Relaxed structures from a DFT study of the reaction C3H9OSi* + H* → C3H10OSi at a full inhibitor layer of hexamethyldisilazane (bound by SiMe3(NHSiMe3) + H* → SiC3H9* + SiC3H11N; 2.7 per nm²) on amorphous Al2O3 with 7.2 OH per nm²

They can include metastable forms and reference structures, such as a clean host or a free molecule. Learned potentials proposed many of the starting structures, and made any amorphous part.

A slab (Al36C6H28O60Si2), relaxed in r2SCAN+rVV10 with the first 52 atoms held:
132
Lattice="10.3634 0 0 -0.0736 10.699 0 0 0 30" pbc="T T F"
H 0.559 4.656 6
H 9.607 0.713 6.199
H 5.632 10.403 6.731
O 0.467 5.129 6.829
O 9.748 10.666 6.761
H 9.216 6.821 7.071
O 5.081 10.394 7.52
H 5.85 3.325 7.611
H 1.074 0.032 7.696
O 8.667 6.339 7.703
O 9.895 2.857 7.856
O 7.309 9.059 7.923
O 7.394 1.112 8.008
O 5.21 2.731 8.013
O 2.407 3.369 8.13
Al 9.449 4.684 8.081
Al 1.776 5.05 8.104
O 2.843 6.349 8.106
Al 8.641 10.293 8.097
O 1.708 0.529 8.281
Al 1.059 2.227 8.485
Al 5.694 1.061 8.626
O 7.882 4.029 8.639
O 9.609 8.793 8.656
Al 8.473 2.212 8.85
Al 5.698 9.097 8.78
Al 8.071 7.672 8.858
O 3.776 9.044 9.201
Al 3.864 3.176 9.336
O 0.419 4.942 9.326
O 9.387 0.712 9.424
Al 3.141 7.388 9.432
O 4.031 1.361 9.509
O 6.329 7.542 9.528
Al 2.936 10.63 9.5
O 5.972 10.427 9.972
Al 6.879 4.149 10.114
O 0.801 2.328 10.245
O 5.134 4.168 10.174
Al 10.305 8.272 10.16
O 1.593 7.613 10.329
O 9.011 7.104 10.36
O 7.605 2.534 10.503
O 2.728 4.054 10.619
Al 0.226 0.58 10.739
O 4.096 6.629 10.674
Al 0.954 4.024 10.781
O 1.936 10.629 10.955
O 7.274 5.504 11.122
Al 5.875 6.843 11.183
O 9.971 9.604 11.252
Al 4.009 4.947 11.604
Al 8.886 5.925 11.71
Al 5.946 10.14 11.684
O 10.097 4.573 11.983
Al 1.961 7.248 12.042
Al 8.076 1.763 12.062
O 9.835 1.376 12.203
O 6.332 8.408 12.197
O 7.311 0.27 12.402
O 2.481 5.654 12.585
O 5.219 5.958 12.616
O 4.453 10.575 12.626
O 0.292 7.469 12.717
Al 2.565 10.411 12.658
O 4.5 3.57 12.812
O 2.763 8.54 12.906
Al 10.065 9.175 12.898
O 7.544 2.974 13.197
O 2.301 1.426 13.306
O 8.663 5.94 13.52
O 0.899 10.22 13.559
Al 0.407 1.241 13.727
Al 3.501 2.54 13.794
Al 5.989 3.264 13.843
Al 7.066 8.571 13.847
Al 9.782 4.394 13.867
O 8.832 8.645 14.009
Al 2.296 5.403 14.318
Al 5.171 6.17 14.309
Al 5.025 0.049 14.384
O 0.292 2.917 14.412
Al 9.982 7.099 14.503
O 4.986 1.84 14.55
O 0.607 5.591 14.602
Al 2.845 8.352 14.685
H 1.587 3.347 14.791
O 2.591 3.724 14.783
O 6.526 7.168 14.778
O 6.548 10.035 14.778
O 9.405 0.894 14.917
O 6.042 4.721 14.909
O 3.507 6.631 14.887
Al 7.666 5.638 15.078
O 3.72 9.755 15.115
O 8.66 4.153 15.314
O 1.115 8.105 15.298
Al 8.059 0.023 15.632
H 0.806 8.915 15.732
Al 9.222 2.522 15.797
O 8.869 6.76 15.952
H 2.087 0.777 16.219
O 7.594 1.604 16.412
H 8.563 7.601 16.351
O 8.453 9.454 16.743
H 4.42 1.883 17.055
H 0.79 10.596 17.142
C 1.709 0.592 17.229
H 2.674 3.797 17.159
O 10.064 2.563 17.301
H 5.007 0.244 17.355
H 6.25 4.268 17.42
H 8.667 9.682 17.649
C 5.042 1.279 17.714
H 2.508 0.086 17.772
Si 6.786 1.905 17.853
Si 1.049 2.129 18.086
C 2.255 3.56 18.137
C 6.836 3.736 18.173
H 7.863 4.111 18.158
H 1.723 4.447 18.496
H 4.577 1.281 18.704
H 3.084 3.37 18.822
C 7.604 0.943 19.223
H 8.685 1.074 19.203
H 6.406 3.964 19.152
H 7.293 10.577 19.152
C 0.719 1.674 19.876
H 0.25 0.696 19.998
H 7.249 1.285 20.199
H 1.666 1.644 20.422
H 0.083 2.414 20.368
